Relaxed crystal structures

CaHfO (P4/nmm), relaxed in r2SCAN:
{"group": "P4/nmm", "origin": 2, "cell": {"a": 3.44, "c": 8.667}, "sites": [["Ca", "2c", 0.25, 0.25, 0.135], ["Hf", "2c", 0.25, 0.25, 0.6001], ["O", "2c", 0.25, 0.25, 0.8577]]}

CaHfO (P3m1), relaxed in r2SCAN:
{"group": "P3m1", "cell": {"a": 3.311, "c": 137.451}, "sites": [["Hf", "1a", 0, 0, 0], ["Hf", "1b", "1/3", "2/3", 0.0174], ["Hf", "1a", 0, 0, 0.0357], ["Hf", "1b", "1/3", "2/3", 0.0535], ["Hf", "1a", 0, 0, 0.0714], ["Hf", "1b", "1/3", "2/3", 0.0894], ["Hf", "1a", 0, 0, 0.1073], ["Hf", "1b", "1/3", "2/3", 0.1252], ["Hf", "1a", 0, 0, 0.1431], ["Hf", "1b", "1/3", "2/3", 0.161], ["Hf", "1a", 0, 0, 0.1789], ["Hf", "1b", "1/3", "2/3", 0.1968], ["Hf", "1a", 0, 0, 0.2148], ["Hf", "1b", "1/3", "2/3", 0.2327], ["Hf", "1a", 0, 0, 0.2506], ["Hf", "1b", "1/3", "2/3", 0.2685], ["Hf", "1a", 0, 0, 0.2864], ["Hf", "1b", "1/3", "2/3", 0.3044], ["Hf", "1a", 0, 0, 0.3223], ["Hf", "1b", "1/3", "2/3", 0.3402], ["Hf", "1a", 0, 0, 0.3581], ["Hf", "1b", "1/3", "2/3", 0.376], ["Hf", "1a", 0, 0, 0.394], ["Hf", "1b", "1/3", "2/3", 0.4118], ["Hf", "1a", 0, 0, 0.4301], ["Hf", "1b", "1/3", "2/3", 0.4475], ["O", "1c", "2/3", "1/3", 0.4577], ["Ca", "1a", 0, 0, 0.4678], ["O", "1b", "1/3", "2/3", 0.478], ["Ca", "1c", "2/3", "1/3", 0.4882], ["O", "1a", 0, 0, 0.4984], ["Ca", "1b", "1/3", "2/3", 0.5086], ["O", "1c", "2/3", "1/3", 0.5188], ["Ca", "1a", 0, 0, 0.529], ["O", "1b", "1/3", "2/3", 0.5392], ["Ca", "1c", "2/3", "1/3", 0.5494], ["O", "1a", 0, 0, 0.5596], ["Ca", "1b", "1/3", "2/3", 0.5698], ["O", "1c", "2/3", "1/3", 0.58], ["Ca", "1a", 0, 0, 0.5903], ["O", "1b", "1/3", "2/3", 0.6005], ["Ca", "1c", "2/3", "1/3", 0.6107], ["O", "1a", 0, 0, 0.6209], ["Ca", "1b", "1/3", "2/3", 0.6311], ["O", "1c", "2/3", "1/3", 0.6413], ["Ca", "1a", 0, 0, 0.6515], ["O", "1b", "1/3", "2/3", 0.6617], ["Ca", "1c", "2/3", "1/3", 0.6719], ["O", "1a", 0, 0, 0.6821], ["Ca", "1b", "1/3", "2/3", 0.6923], ["O", "1c", "2/3", "1/3", 0.7025], ["Ca", "1a", 0, 0, 0.7127], ["O", "1b", "1/3", "2/3", 0.7229], ["Ca", "1c", "2/3", "1/3", 0.7331], ["O", "1a", 0, 0, 0.7433], ["Ca", "1b", "1/3", "2/3", 0.7535], ["O", "1c", "2/3", "1/3", 0.7637], ["Ca", "1a", 0, 0, 0.7739], ["O", "1b", "1/3", "2/3", 0.7841], ["Ca", "1c", "2/3", "1/3", 0.7943], ["O", "1a", 0, 0, 0.8045], ["Ca", "1b", "1/3", "2/3", 0.8147], ["O", "1c", "2/3", "1/3", 0.8249], ["Ca", "1a", 0, 0, 0.8351], ["O", "1b", "1/3", "2/3", 0.8453], ["Ca", "1c", "2/3", "1/3", 0.8556], ["O", "1a", 0, 0, 0.8658], ["Ca", "1b", "1/3", "2/3", 0.876], ["O", "1c", "2/3", "1/3", 0.8862], ["Ca", "1a", 0, 0, 0.8964], ["O", "1b", "1/3", "2/3", 0.9066], ["Ca", "1c", "2/3", "1/3", 0.9168], ["O", "1a", 0, 0, 0.927], ["Ca", "1b", "1/3", "2/3", 0.9372], ["O", "1c", "2/3", "1/3", 0.9474], ["Ca", "1a", 0, 0, 0.9576], ["O", "1b", "1/3", "2/3", 0.9678], ["Ca", "1c", "2/3", "1/3", 0.9781]]}

CaHfO (Pmmn), relaxed in r2SCAN:
{"group": "Pmmn", "origin": 2, "cell": {"a": 3.294, "b": 4.904, "c": 80.624}, "sites": [["Ca", "2a", 0.25, 0.25, 0.0105], ["Ca", "2a", 0.25, 0.25, 0.0527], ["Ca", "2a", 0.25, 0.25, 0.0949], ["Ca", "2a", 0.25, 0.25, 0.1371], ["Ca", "2a", 0.25, 0.25, 0.1793], ["Ca", "2a", 0.25, 0.25, 0.2214], ["Ca", "2a", 0.25, 0.25, 0.2631], ["Ca", "2a", 0.25, 0.25, 0.7573], ["Ca", "2a", 0.25, 0.25, 0.7996], ["Ca", "2a", 0.25, 0.25, 0.8418], ["Ca", "2a", 0.25, 0.25, 0.884], ["Ca", "2a", 0.25, 0.25, 0.9262], ["Ca", "2a", 0.25, 0.25, 0.9684], ["Hf", "2a", 0.25, 0.25, 0.3014], ["Hf", "2a", 0.25, 0.25, 0.3684], ["Hf", "2a", 0.25, 0.25, 0.4369], ["Hf", "2a", 0.25, 0.25, 0.5055], ["Hf", "2a", 0.25, 0.25, 0.574], ["Hf", "2a", 0.25, 0.25, 0.6431], ["Hf", "2a", 0.25, 0.25, 0.714], ["Hf", "2b", 0.25, 0.75, 0.3217], ["Hf", "2b", 0.25, 0.75, 0.3915], ["Hf", "2b", 0.25, 0.75, 0.4602], ["Hf", "2b", 0.25, 0.75, 0.5289], ["Hf", "2b", 0.25, 0.75, 0.5973], ["Hf", "2b", 0.25, 0.75, 0.6656], ["O", "2b", 0.25, 0.75, 0.0105], ["O", "2b", 0.25, 0.75, 0.0527], ["O", "2b", 0.25, 0.75, 0.0949], ["O", "2b", 0.25, 0.75, 0.1371], ["O", "2b", 0.25, 0.75, 0.1793], ["O", "2b", 0.25, 0.75, 0.2216], ["O", "2b", 0.25, 0.75, 0.2641], ["O", "2b", 0.25, 0.75, 0.7576], ["O", "2b", 0.25, 0.75, 0.7997], ["O", "2b", 0.25, 0.75, 0.8418], ["O", "2b", 0.25, 0.75, 0.884], ["O", "2b", 0.25, 0.75, 0.9262], ["O", "2b", 0.25, 0.75, 0.9684]]}

CaHfO (Cm), relaxed in r2SCAN:
{"group": "Cm", "cell": {"a": 11.318, "b": 3.331, "c": 69.178, "beta": 90.22}, "sites": [["Hf", "2a", 0, 0, 0], ["Hf", "2a", 0.3918, 0, 0.0359], ["Hf", "2a", 0.7753, 0, 0.0711], ["Hf", "2a", 0.1606, 0, 0.1059], ["Hf", "2a", 0.5461, 0, 0.1407], ["Hf", "2a", 0.9321, 0, 0.1755], ["Hf", "2a", 0.3183, 0, 0.2102], ["Hf", "2a", 0.7044, 0, 0.245], ["Hf", "2a", 0.0903, 0, 0.2797], ["Hf", "2a", 0.4765, 0, 0.3143], ["Hf", "2a", 0.863, 0, 0.3488], ["Hf", "2a", 0.2517, 0, 0.3822], ["Hf", "2a", 0.6585, 0, 0.4138], ["Hf", "2a", 0.7139, 0, 0.0116], ["Hf", "2a", 0.1143, 0, 0.0438], ["Hf", "2a", 0.5012, 0, 0.0782], ["Hf", "2a", 0.8879, 0, 0.1127], ["Hf", "2a", 0.2739, 0, 0.1474], ["Hf", "2a", 0.6601, 0, 0.1822], ["Hf", "2a", 0.0463, 0, 0.2169], ["Hf", "2a", 0.4323, 0, 0.2516], ["Hf", "2a", 0.8178, 0, 0.2864], ["Hf", "2a", 0.2032, 0, 0.3213], ["Hf", "2a", 0.5885, 0, 0.3562], ["Hf", "2a", -0.0227, 0, 0.3924], ["Hf", "2a", 0.3856, 0, 0.4286], ["O", "2a", 0.7621, 0, 0.4414], ["O", "2a", 0.4693, 0, 0.4612], ["O", "2a", 0.2009, 0, 0.483], ["O", "2a", 0.9305, 0, 0.5039], ["O", "2a", 0.6573, 0, 0.5248], ["O", "2a", 0.385, 0, 0.5458], ["O", "2a", 0.1127, 0, 0.5668], ["O", "2a", 0.8403, 0, 0.5877], ["O", "2a", 0.5679, 0, 0.6087], ["O", "2a", 0.2956, 0, 0.6296], ["O", "2a", 0.0232, 0, 0.6506], ["O", "2a", 0.7509, 0, 0.6715], ["O", "2a", 0.4785, 0, 0.6925], ["O", "2a", 0.2062, 0, 0.7135], ["O", "2a", 0.9338, 0, 0.7344], ["O", "2a", 0.6614, 0, 0.7554], ["O", "2a", 0.3891, 0, 0.7763], ["O", "2a", 0.1167, 0, 0.7973], ["O", "2a", 0.8444, 0, 0.8183], ["O", "2a", 0.572, 0, 0.8392], ["O", "2a", 0.2997, 0, 0.8602], ["O", "2a", 0.0272, 0, 0.8812], ["O", "2a", 0.7551, 0, 0.902], ["O", "2a", 0.4823, 0, 0.9232], ["O", "2a", 0.2113, 0, 0.9438], ["O", "2a", 0.9399, 0, 0.9652], ["Ca", "2a", 0.1118, 0, 0.4522], ["Ca", "2a", 0.8404, 0, 0.4723], ["Ca", "2a", 0.5658, 0, 0.4936], ["Ca", "2a", 0.2936, 0, 0.5143], ["Ca", "2a", 1.0212, 0, 0.5353], ["Ca", "2a", 0.7489, 0, 0.5562], ["Ca", "2a", 0.4765, 0, 0.5772], ["Ca", "2a", 0.2041, 0, 0.5982], ["Ca", "2a", 0.9318, 0, 0.6191], ["Ca", "2a", 0.6594, 0, 0.6401], ["Ca", "2a", 0.387, 0, 0.6611], ["Ca", "2a", 0.1147, 0, 0.682], ["Ca", "2a", 0.8423, 0, 0.703], ["Ca", "2a", 0.57, 0, 0.7239], ["Ca", "2a", 0.2976, 0, 0.7449], ["Ca", "2a", 0.0252, 0, 0.7658], ["Ca", "2a", 0.7529, 0, 0.7868], ["Ca", "2a", 0.4805, 0, 0.8078], ["Ca", "2a", 0.2081, 0, 0.8287], ["Ca", "2a", 0.9358, 0, 0.8497], ["Ca", "2a", 0.6634, 0, 0.8707], ["Ca", "2a", 0.3912, 0, 0.8915], ["Ca", "2a", 0.1185, 0, 0.9128], ["Ca", "2a", 0.8469, 0, 0.933], ["Ca", "2a", 0.5725, 0, 0.9554], ["Ca", "2a", 0.307, 0, 0.9737]]}

CaHfO (P-3m1), relaxed in r2SCAN:
{"group": "P-3m1", "cell": {"a": 3.313, "c": 137.814}, "sites": [["O", "1a", 0, 0, 0], ["Hf", "2d", "1/3", "2/3", 0.0095], ["Hf", "2d", "2/3", "1/3", 0.0272], ["Hf", "2d", "1/3", "2/3", 0.0454], ["Hf", "2d", "2/3", "1/3", 0.0632], ["Hf", "2d", "1/3", "2/3", 0.0811], ["Hf", "2d", "2/3", "1/3", 0.099], ["Hf", "2d", "1/3", "2/3", 0.1169], ["Hf", "2d", "2/3", "1/3", 0.1348], ["Hf", "2d", "1/3", "2/3", 0.1527], ["Hf", "2d", "2/3", "1/3", 0.1707], ["Hf", "2d", "1/3", "2/3", 0.1884], ["Hf", "2d", "2/3", "1/3", 0.2066], ["Hf", "2d", "1/3", "2/3", 0.2239], ["Ca", "2d", "2/3", "1/3", 0.2455], ["O", "2c", 0, 0, 0.2557], ["Ca", "2d", "1/3", "2/3", 0.266], ["O", "2d", "2/3", "1/3", 0.2761], ["Ca", "2c", 0, 0, 0.2863], ["O", "2d", "1/3", "2/3", 0.2965], ["Ca", "2d", "2/3", "1/3", 0.3067], ["O", "2c", 0, 0, 0.3168], ["Ca", "2d", "1/3", "2/3", 0.327], ["O", "2d", "2/3", "1/3", 0.3372], ["Ca", "2c", 0, 0, 0.3474], ["O", "2d", "1/3", "2/3", 0.3575], ["Ca", "2d", "2/3", "1/3", 0.3677], ["O", "2c", 0, 0, 0.3779], ["Ca", "2d", "1/3", "2/3", 0.3881], ["O", "2d", "2/3", "1/3", 0.3982], ["Ca", "2c", 0, 0, 0.4084], ["O", "2d", "1/3", "2/3", 0.4186], ["Ca", "2d", "2/3", "1/3", 0.4288], ["O", "2c", 0, 0, 0.4389], ["Ca", "2d", "1/3", "2/3", 0.4491], ["O", "2d", "2/3", "1/3", 0.4593], ["Ca", "2c", 0, 0, 0.4695], ["O", "2d", "1/3", "2/3", 0.4796], ["Ca", "2d", "2/3", "1/3", 0.4898], ["O", "1b", 0, 0, 0.5]]}

CaHfO (P-3m1), relaxed in r2SCAN:
{"group": "P-3m1", "cell": {"a": 3.31, "c": 137.855}, "sites": [["Hf", "2d", "1/3", "2/3", 0.009], ["Hf", "2d", "2/3", "1/3", 0.0269], ["Hf", "2d", "1/3", "2/3", 0.0448], ["Hf", "2d", "2/3", "1/3", 0.0627], ["Hf", "2d", "1/3", "2/3", 0.0806], ["Hf", "2d", "2/3", "1/3", 0.0985], ["Hf", "2d", "1/3", "2/3", 0.1164], ["Hf", "2d", "2/3", "1/3", 0.1344], ["Hf", "2d", "1/3", "2/3", 0.1522], ["Hf", "2d", "2/3", "1/3", 0.1701], ["Hf", "2d", "1/3", "2/3", 0.1879], ["Hf", "2d", "2/3", "1/3", 0.2063], ["Hf", "2d", "1/3", "2/3", 0.2236], ["O", "2c", 0, 0, 0.2338], ["Ca", "2d", "2/3", "1/3", 0.2439], ["O", "2d", "1/3", "2/3", 0.254], ["Ca", "2c", 0, 0, 0.2642], ["O", "2d", "2/3", "1/3", 0.2744], ["Ca", "2d", "1/3", "2/3", 0.2846], ["O", "2c", 0, 0, 0.2947], ["Ca", "2d", "2/3", "1/3", 0.3049], ["O", "2d", "1/3", "2/3", 0.3151], ["Ca", "2c", 0, 0, 0.3253], ["O", "2d", "2/3", "1/3", 0.3354], ["Ca", "2d", "1/3", "2/3", 0.3456], ["O", "2c", 0, 0, 0.3558], ["Ca", "2d", "2/3", "1/3", 0.366], ["O", "2d", "1/3", "2/3", 0.3762], ["Ca", "2c", 0, 0, 0.3863], ["O", "2d", "2/3", "1/3", 0.3965], ["Ca", "2d", "1/3", "2/3", 0.4067], ["O", "2c", 0, 0, 0.4169], ["Ca", "2d", "2/3", "1/3", 0.427], ["O", "2d", "1/3", "2/3", 0.4373], ["Ca", "2c", 0, 0, 0.4474], ["O", "2d", "2/3", "1/3", 0.4577], ["Ca", "2d", "1/3", "2/3", 0.4677], ["O", "2c", 0, 0, 0.4781], ["Ca", "2d", "2/3", "1/3", 0.4881]]}

CaHfO (F-43m), relaxed in r2SCAN:
{"group": "F-43m", "cell": {"a": 9.396}, "sites": [["Hf", "16e", 0.1195, 0.1195, 0.1195], ["Ca", "16e", 0.6194, 0.6194, 0.6194], ["O", "16e", 0.3634, 0.3634, 0.3634]]}

CaHfO (P3m1), no spin, relaxed in r2SCAN:
{"group": "P3m1", "cell": {"a": 3.318, "c": 137.709}, "sites": [["Hf", "1a", 0, 0, 0], ["Hf", "1b", "1/3", "2/3", 0.0173], ["Hf", "1a", 0, 0, 0.0355], ["Hf", "1b", "1/3", "2/3", 0.0532], ["Hf", "1a", 0, 0, 0.0711], ["Hf", "1b", "1/3", "2/3", 0.089], ["Hf", "1a", 0, 0, 0.1068], ["Hf", "1b", "1/3", "2/3", 0.1247], ["Hf", "1a", 0, 0, 0.1426], ["Hf", "1b", "1/3", "2/3", 0.1604], ["Hf", "1a", 0, 0, 0.1783], ["Hf", "1b", "1/3", "2/3", 0.1961], ["Hf", "1a", 0, 0, 0.214], ["Hf", "1b", "1/3", "2/3", 0.2319], ["Hf", "1a", 0, 0, 0.2497], ["Hf", "1b", "1/3", "2/3", 0.2676], ["Hf", "1a", 0, 0, 0.2854], ["Hf", "1b", "1/3", "2/3", 0.3033], ["Hf", "1a", 0, 0, 0.3212], ["Hf", "1b", "1/3", "2/3", 0.339], ["Hf", "1a", 0, 0, 0.3569], ["Hf", "1b", "1/3", "2/3", 0.3747], ["Hf", "1a", 0, 0, 0.3926], ["Hf", "1b", "1/3", "2/3", 0.4105], ["Hf", "1a", 0, 0, 0.4282], ["Hf", "1b", "1/3", "2/3", 0.4462], ["O", "1b", "1/3", "2/3", 0.4602], ["Ca", "1a", 0, 0, 0.4695], ["O", "1c", "2/3", "1/3", 0.4797], ["Ca", "1b", "1/3", "2/3", 0.4899], ["O", "1a", 0, 0, 0.5001], ["Ca", "1c", "2/3", "1/3", 0.5102], ["O", "1b", "1/3", "2/3", 0.5204], ["Ca", "1a", 0, 0, 0.5306], ["O", "1c", "2/3", "1/3", 0.5408], ["Ca", "1b", "1/3", "2/3", 0.5509], ["O", "1a", 0, 0, 0.5611], ["Ca", "1c", "2/3", "1/3", 0.5713], ["O", "1b", "1/3", "2/3", 0.5815], ["Ca", "1a", 0, 0, 0.5916], ["O", "1c", "2/3", "1/3", 0.6018], ["Ca", "1b", "1/3", "2/3", 0.612], ["O", "1a", 0, 0, 0.6222], ["Ca", "1c", "2/3", "1/3", 0.6323], ["O", "1b", "1/3", "2/3", 0.6425], ["Ca", "1a", 0, 0, 0.6527], ["O", "1c", "2/3", "1/3", 0.6629], ["Ca", "1b", "1/3", "2/3", 0.673], ["O", "1a", 0, 0, 0.6832], ["Ca", "1c", "2/3", "1/3", 0.6934], ["O", "1b", "1/3", "2/3", 0.7036], ["Ca", "1a", 0, 0, 0.7137], ["O", "1c", "2/3", "1/3", 0.724], ["Ca", "1b", "1/3", "2/3", 0.7341], ["O", "1a", 0, 0, 0.7443], ["Ca", "1c", "2/3", "1/3", 0.7544], ["O", "1b", "1/3", "2/3", 0.7647], ["Ca", "1a", 0, 0, 0.7748], ["O", "1c", "2/3", "1/3", 0.785], ["Ca", "1b", "1/3", "2/3", 0.7951], ["O", "1a", 0, 0, 0.8054], ["Ca", "1c", "2/3", "1/3", 0.8155], ["O", "1b", "1/3", "2/3", 0.8257], ["Ca", "1a", 0, 0, 0.8358], ["O", "1c", "2/3", "1/3", 0.8461], ["Ca", "1b", "1/3", "2/3", 0.8562], ["O", "1a", 0, 0, 0.8664], ["Ca", "1c", "2/3", "1/3", 0.8765], ["O", "1b", "1/3", "2/3", 0.8868], ["Ca", "1a", 0, 0, 0.8969], ["O", "1c", "2/3", "1/3", 0.9071], ["Ca", "1b", "1/3", "2/3", 0.9172], ["O", "1a", 0, 0, 0.9275], ["Ca", "1c", "2/3", "1/3", 0.9376], ["O", "1b", "1/3", "2/3", 0.9478], ["Ca", "1a", 0, 0, 0.9579], ["O", "1c", "2/3", "1/3", 0.9682], ["Ca", "1b", "1/3", "2/3", 0.9784]]}

CaHfO (Pmmn), no spin, relaxed in r2SCAN:
{"group": "Pmmn", "origin": 2, "cell": {"a": 4.909, "b": 3.316, "c": 31.495}, "sites": [["Hf", "2a", 0.25, 0.25, 0.0141], ["Hf", "2b", 0.75, 0.25, 0.0733], ["Hf", "2b", 0.25, 0.75, 0.1017], ["Hf", "2a", 0.75, 0.75, 0.1597], ["Hf", "2a", 0.25, 0.25, 0.194], ["O", "2a", 0.25, 0.25, 0.2589], ["Ca", "2b", 0.75, 0.25, 0.2596], ["O", "2a", 0.75, 0.75, 0.3119], ["Ca", "2b", 0.25, 0.75, 0.3105], ["O", "2a", 0.25, 0.25, 0.3651], ["Ca", "2b", 0.75, 0.25, 0.3658], ["O", "2a", 0.75, 0.75, 0.4194], ["Ca", "2b", 0.25, 0.75, 0.419], ["O", "2a", 0.25, 0.25, 0.4729], ["Ca", "2b", 0.75, 0.25, 0.4732]]}

CaHfO (P3m1), no spin, relaxed in r2SCAN:
{"group": "P3m1", "cell": {"a": 3.305, "c": 42.694}, "sites": [["Hf", "1a", 0, 0, 0], ["Hf", "1b", "1/3", "2/3", 0.0561], ["Hf", "1a", 0, 0, 0.1152], ["Hf", "1b", "1/3", "2/3", 0.1725], ["Hf", "1a", 0, 0, 0.2307], ["Hf", "1b", "1/3", "2/3", 0.2881], ["Hf", "1a", 0, 0, 0.3474], ["Hf", "1b", "1/3", "2/3", 0.4034], ["O", "1c", "2/3", "1/3", 0.4363], ["Ca", "1a", 0, 0, 0.4689], ["O", "1b", "1/3", "2/3", 0.5017], ["Ca", "1c", "2/3", "1/3", 0.5346], ["O", "1a", 0, 0, 0.5675], ["Ca", "1b", "1/3", "2/3", 0.6004], ["O", "1c", "2/3", "1/3", 0.6333], ["Ca", "1a", 0, 0, 0.6662], ["O", "1b", "1/3", "2/3", 0.6991], ["Ca", "1c", "2/3", "1/3", 0.7319], ["O", "1a", 0, 0, 0.7648], ["Ca", "1b", "1/3", "2/3", 0.7977], ["O", "1c", "2/3", "1/3", 0.8306], ["Ca", "1a", 0, 0, 0.8634], ["O", "1b", "1/3", "2/3", 0.8965], ["Ca", "1c", "2/3", "1/3", 0.9297]]}

CaHfO (Cm), relaxed in r2SCAN:
{"group": "Cm", "cell": {"a": 11.345, "b": 3.312, "c": 71.262, "beta": 94.67}, "sites": [["Hf", "2a", 0, 0, 0], ["Hf", "2a", 0.4096, 0, 0.0324], ["Hf", "2a", 0.8087, 0, 0.0665], ["Hf", "2a", 0.2106, 0, 0.1003], ["Hf", "2a", 0.613, 0, 0.1343], ["Hf", "2a", 0.0153, 0, 0.1682], ["Hf", "2a", 0.4175, 0, 0.202], ["Hf", "2a", 0.8195, 0, 0.2359], ["Hf", "2a", 0.2215, 0, 0.2698], ["Hf", "2a", 0.6239, 0, 0.3037], ["Hf", "2a", 0.0265, 0, 0.3375], ["Hf", "2a", 0.4276, 0, 0.3713], ["Hf", "2a", 0.8318, 0, 0.4029], ["Hf", "2a", 0.7342, 0, 0.0053], ["Hf", "2a", 0.14, 0, 0.0385], ["Hf", "2a", 0.5404, 0, 0.0726], ["Hf", "2a", 0.9424, 0, 0.1067], ["Hf", "2a", 0.3447, 0, 0.1406], ["Hf", "2a", 0.7468, 0, 0.1745], ["Hf", "2a", 0.149, 0, 0.2084], ["Hf", "2a", 0.551, 0, 0.2423], ["Hf", "2a", 0.953, 0, 0.2762], ["Hf", "2a", 0.3553, 0, 0.3102], ["Hf", "2a", 0.7583, 0, 0.3442], ["Hf", "2a", 0.1588, 0, 0.3781], ["Hf", "2a", 0.563, 0, 0.4136], ["O", "2a", 0.6294, 0, 0.4391], ["O", "2a", 0.8899, 0, 0.4609], ["O", "2a", 0.1755, 0, 0.4791], ["O", "2a", 0.4596, 0, 0.5003], ["O", "2a", 0.7418, 0, 0.5206], ["O", "2a", 0.0253, 0, 0.541], ["O", "2a", 0.3087, 0, 0.5615], ["O", "2a", 0.5919, 0, 0.5819], ["O", "2a", 0.8753, 0, 0.6023], ["O", "2a", 0.1586, 0, 0.6228], ["O", "2a", 0.4419, 0, 0.6432], ["O", "2a", 0.7252, 0, 0.6636], ["O", "2a", 0.0085, 0, 0.6841], ["O", "2a", 0.2918, 0, 0.7045], ["O", "2a", 0.5752, 0, 0.7249], ["O", "2a", 0.8585, 0, 0.7454], ["O", "2a", 0.1418, 0, 0.7658], ["O", "2a", 0.4251, 0, 0.7862], ["O", "2a", 0.7084, 0, 0.8067], ["O", "2a", 0.9918, 0, 0.8271], ["O", "2a", 0.275, 0, 0.8475], ["O", "2a", 0.5584, 0, 0.868], ["O", "2a", 0.8423, 0, 0.8883], ["O", "2a", 0.1228, 0, 0.9087], ["O", "2a", 0.4076, 0, 0.9307], ["O", "2a", 0.6922, 0, 0.9471], ["Ca", "2a", 0.2634, 0, 0.4501], ["Ca", "2a", 0.5328, 0, 0.4682], ["Ca", "2a", 0.8177, 0, 0.4902], ["Ca", "2a", 0.0997, 0, 0.5098], ["Ca", "2a", 0.384, 0, 0.5306], ["Ca", "2a", 0.6668, 0, 0.5509], ["Ca", "2a", 0.9503, 0, 0.5714], ["Ca", "2a", 0.2336, 0, 0.5918], ["Ca", "2a", 0.5169, 0, 0.6122], ["Ca", "2a", 0.8002, 0, 0.6327], ["Ca", "2a", 0.0835, 0, 0.6531], ["Ca", "2a", 0.3669, 0, 0.6735], ["Ca", "2a", 0.6502, 0, 0.694], ["Ca", "2a", 0.9335, 0, 0.7144], ["Ca", "2a", 0.2168, 0, 0.7348], ["Ca", "2a", 0.5001, 0, 0.7553], ["Ca", "2a", 0.7834, 0, 0.7757], ["Ca", "2a", 0.0668, 0, 0.7961], ["Ca", "2a", 0.3501, 0, 0.8166], ["Ca", "2a", 0.6334, 0, 0.837], ["Ca", "2a", 0.9168, 0, 0.8575], ["Ca", "2a", 0.1998, 0, 0.8778], ["Ca", "2a", 0.4841, 0, 0.8984], ["Ca", "2a", 0.7671, 0, 0.9185], ["Ca", "2a", 0.0499, 0, 0.9395], ["Ca", "2a", 0.3046, 0, 0.96]]}

CaHfO (Cmcm), relaxed in r2SCAN:
{"group": "Cmcm", "cell": {"a": 3.32, "b": 99.828, "c": 4.905}, "sites": [["Ca", "4c", 0, 0.1232, 0.25], ["Ca", "4c", 0, 0.1567, 0.25], ["Ca", "4c", 0, 0.1906, 0.25], ["Ca", "4c", 0, 0.2245, 0.25], ["Ca", "4c", 0, 0.2585, 0.25], ["Ca", "4c", 0, 0.2925, 0.25], ["Ca", "4c", 0, 0.3265, 0.25], ["Ca", "4c", 0, 0.3607, 0.25], ["Hf", "4c", 0, 0.0095, 0.25], ["Hf", "4c", 0, 0.0646, 0.25], ["Hf", "4c", 0, 0.4265, 0.25], ["Hf", "4c", 0, 0.4818, 0.25], ["Hf", "4c", 0, 0.5371, 0.25], ["Hf", "4c", 0, 0.5917, 0.25], ["Hf", "4c", 0, 0.8975, 0.25], ["Hf", "4c", 0, 0.9542, 0.25], ["O", "4c", 0, 0.6397, 0.25], ["O", "4c", 0, 0.6736, 0.25], ["O", "4c", 0, 0.7075, 0.25], ["O", "4c", 0, 0.7415, 0.25], ["O", "4c", 0, 0.7755, 0.25], ["O", "4c", 0, 0.8095, 0.25], ["O", "4c", 0, 0.8435, 0.25], ["O", "4c", 0, 0.877, 0.25]]}
